Relaxed structures: Bi(0001) on VN(110) (rock salt structure)

The metal film is strained to fit the substrate, and the learned potential PET-MAD placed it. DFT then relaxed the substrate's upper half and the film's two nearest planes, with the rest of the film rigid.

The substrate's slab alone (54 N and 54 V atoms), relaxed in r2SCAN+rVV10:
108
Lattice="-8.682 0 0 -2.894 -12.2782 0 0 0 30.4265" pbc="T T F"
N -10.124 -8.184 5.5
N -7.23 -8.184 5.5
N -4.336 -8.184 5.5
N -7.23 -4.091 5.5
N -4.336 -4.091 5.5
N -1.442 -4.091 5.5
N -7.23 0.001 5.5
N -4.336 0.001 5.5
N -1.442 0.001 5.5
V -10.125 -10.231 5.753
V -7.231 -10.231 5.753
V -4.337 -10.231 5.753
V -10.125 -6.138 5.753
V -7.231 -6.138 5.753
V -4.337 -6.138 5.753
V -7.231 -2.046 5.753
V -4.337 -2.046 5.753
V -1.443 -2.046 5.753
V -8.674 -8.189 6.801
V -5.78 -8.189 6.801
V -2.886 -8.189 6.801
V -8.674 -4.096 6.801
V -5.78 -4.096 6.801
V -2.886 -4.096 6.801
V -8.674 -0.003 6.801
V -5.78 -0.003 6.801
V -2.886 -0.003 6.801
N -8.679 -10.235 6.971
N -5.785 -10.235 6.971
N -2.891 -10.235 6.971
N -8.679 -6.142 6.971
N -5.785 -6.142 6.971
N -2.891 -6.142 6.971
N -8.679 -2.05 6.971
N -5.785 -2.05 6.971
N -2.891 -2.05 6.971
V -10.129 -10.232 8.432
V -7.235 -10.232 8.432
V -4.341 -10.232 8.432
N -10.129 -8.185 8.432
N -7.235 -8.185 8.432
N -4.341 -8.185 8.432
V -7.235 -6.139 8.432
V -4.341 -6.139 8.432
V -1.447 -6.139 8.432
N -7.235 -4.093 8.432
N -4.341 -4.093 8.432
N -1.447 -4.093 8.432
V -7.235 -2.046 8.432
V -4.341 -2.046 8.432
V -1.447 -2.046 8.432
N -7.235 0 8.432
N -4.341 0 8.432
N -1.447 0 8.432
V -5.776 -12.171 9.795
V -2.89 -12.184 9.801
V -5.768 -8.265 9.804
V -2.885 -8.278 9.798
V -8.697 -8.05 9.806
V -8.684 -4.177 9.797
V -2.877 -4.18 9.815
V -5.805 -3.985 9.798
V -5.801 -0.106 9.8
N -8.671 -10.225 9.856
N -5.776 -10.226 9.938
N -2.885 -10.233 9.915
N -2.889 -6.193 9.902
N -8.679 -6.118 9.926
N -5.793 -6.132 9.862
N -8.693 -2.045 9.855
N -5.798 -2.045 9.935
N -2.915 -2.04 9.857
N -4.362 -12.264 11.319
N -7.231 -8.167 11.306
N -4.355 -8.237 11.331
N -10.113 -8.149 11.328
N -4.338 -4.113 11.298
N -1.465 -4.136 11.32
N -7.216 -4.048 11.321
N -7.215 -0.02 11.32
N -4.338 -0.001 11.305
V -10.024 -10.22 11.432
V -7.339 -10.223 11.438
V -4.428 -6.182 11.431
V -4.232 -2.058 11.441
V -1.532 -2.059 11.394
V -7.133 -6.11 11.467
V -4.425 -10.254 11.677
V -1.472 -6.147 11.696
V -7.162 -2.03 11.66
V -2.893 -12.273 12.516
V -2.897 -8.337 12.532
V -8.679 -3.988 12.512
V -8.645 -12.037 12.569
V -8.644 -8.301 12.561
V -5.81 -7.975 12.573
V -5.749 -4.281 12.562
V -2.926 -3.943 12.558
V -2.924 -0.226 12.567
N -5.746 -2.047 12.734
N -2.859 -10.282 12.826
N -5.832 -10.238 12.752
N -2.937 -6.162 12.76
N -8.645 -6.107 12.755
N -8.718 -2.015 12.799
N -8.671 -10.173 12.963
N -5.774 -6.127 12.977
N -2.89 -2.082 12.952

The strained film alone (36 Bi atoms), relaxed in r2SCAN+rVV10:
36
Lattice="-8.682 0 0 -2.894 -12.2782 0 0 0 30.4265" pbc="T T F"
Bi -9.71 -12.115 15.076
Bi -5.369 -12.114 15.073
Bi -7.296 -8.023 15.073
Bi -2.958 -8.021 15.076
Bi -9.228 -3.929 15.076
Bi -4.886 -3.928 15.073
Bi -9.496 -9.438 16.68
Bi -5.158 -9.442 16.681
Bi -7.084 -5.346 16.678
Bi -2.747 -5.348 16.682
Bi -4.674 -1.254 16.679
Bi -0.334 -1.255 16.682
Bi -7.319 -11.003 19.147
Bi -2.978 -11.003 19.147
Bi -9.249 -6.91 19.147
Bi -4.908 -6.91 19.147
Bi -6.837 -2.817 19.147
Bi -2.496 -2.817 19.147
Bi -7.159 -8.274 20.76
Bi -2.818 -8.274 20.76
Bi -9.088 -4.181 20.76
Bi -4.747 -4.181 20.76
Bi -6.676 -0.089 20.76
Bi -2.335 -0.089 20.76
Bi -9.41 -9.638 23.158
Bi -5.069 -9.638 23.158
Bi -6.998 -5.546 23.158
Bi -2.657 -5.546 23.158
Bi -8.927 -1.453 23.158
Bi -4.586 -1.453 23.158
Bi -7.319 -11.003 24.771
Bi -2.978 -11.003 24.771
Bi -9.249 -6.91 24.771
Bi -4.908 -6.91 24.771
Bi -6.837 -2.817 24.771
Bi -2.496 -2.817 24.771

The substrate's slab alone (54 N and 54 V atoms), relaxed in r2SCAN+rVV10:
108
Lattice="-8.682 0 0 -2.894 -12.2782 0 0 0 30.4265" pbc="T T F"
N -10.124 -8.184 5.5
N -7.23 -8.184 5.5
N -4.336 -8.184 5.5
N -7.23 -4.091 5.5
N -4.336 -4.091 5.5
N -1.442 -4.091 5.5
N -7.23 0.001 5.5
N -4.336 0.001 5.5
N -1.442 0.001 5.5
V -10.125 -10.231 5.753
V -7.231 -10.231 5.753
V -4.337 -10.231 5.753
V -10.125 -6.138 5.753
V -7.231 -6.138 5.753
V -4.337 -6.138 5.753
V -7.231 -2.046 5.753
V -4.337 -2.046 5.753
V -1.443 -2.046 5.753
V -8.674 -8.189 6.801
V -5.78 -8.189 6.801
V -2.886 -8.189 6.801
V -8.674 -4.096 6.801
V -5.78 -4.096 6.801
V -2.886 -4.096 6.801
V -8.674 -0.003 6.801
V -5.78 -0.003 6.801
V -2.886 -0.003 6.801
N -8.679 -10.235 6.971
N -5.785 -10.235 6.971
N -2.891 -10.235 6.971
N -8.679 -6.142 6.971
N -5.785 -6.142 6.971
N -2.891 -6.142 6.971
N -8.679 -2.05 6.971
N -5.785 -2.05 6.971
N -2.891 -2.05 6.971
V -10.129 -10.232 8.432
V -7.235 -10.232 8.432
V -4.341 -10.232 8.432
N -10.129 -8.185 8.432
N -7.235 -8.185 8.432
N -4.341 -8.185 8.432
V -7.235 -6.139 8.432
V -4.341 -6.139 8.432
V -1.447 -6.139 8.432
N -7.235 -4.093 8.432
N -4.341 -4.093 8.432
N -1.447 -4.093 8.432
V -7.235 -2.046 8.432
V -4.341 -2.046 8.432
V -1.447 -2.046 8.432
N -7.235 0 8.432
N -4.341 0 8.432
N -1.447 0 8.432
V -8.681 -8.194 9.806
V -5.787 -8.194 9.806
V -2.893 -8.194 9.806
V -8.681 -4.101 9.806
V -5.787 -4.101 9.806
V -2.893 -4.101 9.806
V -8.681 -0.008 9.806
V -5.787 -0.008 9.806
V -2.893 -0.008 9.806
N -8.683 -10.238 9.9
N -5.789 -10.238 9.9
N -2.895 -10.238 9.9
N -8.683 -6.145 9.9
N -5.789 -6.145 9.9
N -2.895 -6.145 9.9
N -8.683 -2.052 9.9
N -5.789 -2.052 9.9
N -2.895 -2.052 9.9
N -10.131 -8.19 11.314
N -7.237 -8.19 11.314
N -4.343 -8.19 11.314
N -7.237 -4.097 11.314
N -4.343 -4.097 11.314
N -1.449 -4.097 11.314
N -7.237 -0.004 11.314
N -4.343 -0.004 11.314
N -1.449 -0.004 11.314
V -10.133 -10.236 11.509
V -7.239 -10.236 11.509
V -4.345 -10.236 11.509
V -7.239 -6.143 11.509
V -4.345 -6.143 11.509
V -1.451 -6.143 11.509
V -7.239 -2.05 11.509
V -4.345 -2.05 11.509
V -1.451 -2.05 11.509
V -8.685 -8.189 12.539
V -5.791 -8.189 12.539
V -2.897 -8.189 12.539
V -8.685 -4.097 12.539
V -5.791 -4.097 12.539
V -2.897 -4.097 12.539
V -5.791 -0.004 12.539
V -2.897 -0.004 12.539
V -0.003 -0.004 12.539
N -8.685 -10.235 12.808
N -5.791 -10.235 12.808
N -2.897 -10.235 12.808
N -8.685 -6.142 12.808
N -5.791 -6.142 12.808
N -2.897 -6.142 12.808
N -8.685 -2.05 12.808
N -5.791 -2.05 12.808
N -2.897 -2.05 12.808

The strained film alone (36 Bi atoms), relaxed in r2SCAN+rVV10:
36
Lattice="-8.682 0 0 -2.894 -12.2782 0 0 0 30.4265" pbc="T T F"
Bi -9.771 -10.007 15.008
Bi -5.43 -10.007 15.008
Bi -7.359 -5.914 15.008
Bi -3.018 -5.914 15.008
Bi -4.947 -1.821 15.008
Bi -0.606 -1.821 15.008
Bi -7.628 -11.421 16.615
Bi -3.287 -11.421 16.615
Bi -9.557 -7.328 16.615
Bi -5.217 -7.328 16.615
Bi -7.146 -3.236 16.615
Bi -2.805 -3.236 16.615
Bi -7.378 -8.957 19.12
Bi -3.037 -8.957 19.12
Bi -9.307 -4.864 19.12
Bi -4.966 -4.864 19.12
Bi -6.896 -0.771 19.12
Bi -2.555 -0.771 19.12
Bi -9.629 -10.321 20.733
Bi -5.288 -10.321 20.733
Bi -7.217 -6.228 20.733
Bi -2.876 -6.228 20.733
Bi -9.147 -2.136 20.733
Bi -4.806 -2.136 20.733
Bi -7.539 -11.685 23.131
Bi -3.198 -11.685 23.131
Bi -9.468 -7.593 23.131
Bi -5.127 -7.593 23.131
Bi -7.056 -3.5 23.131
Bi -2.715 -3.5 23.131
Bi -7.378 -8.957 24.744
Bi -3.037 -8.957 24.744
Bi -9.307 -4.864 24.744
Bi -4.966 -4.864 24.744
Bi -6.896 -0.771 24.744
Bi -2.555 -0.771 24.744
